Relaxed crystal structures

LiMn2O(PO4)2 (Pnma), relaxed in r2SCAN+U:
{"group": "Pnma", "cell": {"a": 13.605, "b": 6.164, "c": 7.591}, "sites": [["Li", "4c", 0.2151, 0.25, 0.0316], ["Mn", "4a", 0, 0, 0], ["Mn", "4c", 0.1166, 0.25, 0.652], ["P", "4c", 0.2996, 0.25, 0.5875], ["P", "4c", 0.4398, 0.25, 0.1384], ["O", "4c", -0.0021, 0.25, 0.5332], ["O", "4c", 0.0444, 0.25, 0.8679], ["O", "4c", 0.2092, 0.25, 0.4623], ["O", "4c", 0.2435, 0.25, 0.7676], ["O", "4c", 0.5047, 0.25, 0.3015], ["O", "8d", 0.1394, 0.5445, 0.0634], ["O", "8d", 0.1311, 0.5556, 0.6435]]}

BaCaV2O7 (Pnma), relaxed in r2SCAN+U:
{"group": "Pnma", "cell": {"a": 15.479, "b": 5.787, "c": 7.424}, "sites": [["Ba", "4c", 0.2131, 0.25, 0.1378], ["Ca", "4c", 0.4463, 0.25, 0.3856], ["V", "4c", 0.1437, 0.25, 0.6615], ["V", "4c", 0.4409, 0.25, 0.8051], ["O", "4c", 0.0368, 0.25, 0.5591], ["O", "4c", 0.2238, 0.25, 0.5135], ["O", "4c", 0.3519, 0.25, 0.9258], ["O", "8d", 0.0587, 0.5197, 0.1595], ["O", "8d", 0.1545, 0.0164, 0.7968]]}

AgMn(PO4)2 (C2/m), relaxed in r2SCAN+U:
{"group": "C2/m", "cell": {"a": 7.857, "b": 5.169, "c": 6.829, "beta": 93.26}, "sites": [["Ag", "2a", 0, 0, 0], ["Mn", "2c", 0, 0, 0.5], ["P", "4i", 0.3451, 0, 0.2826], ["O", "4i", 0.2299, 0, 0.4546], ["O", "4i", 0.2585, 0, 0.0793], ["O", "8j", 0.0374, 0.2556, 0.7007]]}

AgMn(PO4)2 (P21/c), relaxed in r2SCAN+U:
{"group": "P2_1/a", "cell": {"a": 7.893, "b": 5.116, "c": 6.886, "beta": 93.5}, "sites": [["Ag", "2a", 0, 0, 0], ["Mn", "2b", 0, 0, 0.5], ["P", "4e", 0.3435, -0.0063, 0.2847], ["O", "4e", 0.2266, -0.0218, 0.4521], ["O", "4e", 0.2578, 0.0372, 0.085], ["O", "4e", 0.0547, 0.2286, 0.7183], ["O", "4e", 0.0239, -0.2858, 0.6756]]}
